Relaxed crystal structures

Gd2Zn6Ge3 (P-62m), relaxed in r2SCAN:
{"group": "P-62m", "cell": {"a": 7.547, "c": 4.012}, "sites": [["Gd", "2c", "1/3", "2/3", 0], ["Zn", "3f", 0.1895, 0, 0], ["Zn", "3g", 0.7131, 0, 0.5], ["Ge", "3g", 0.385, 0, 0.5]]}
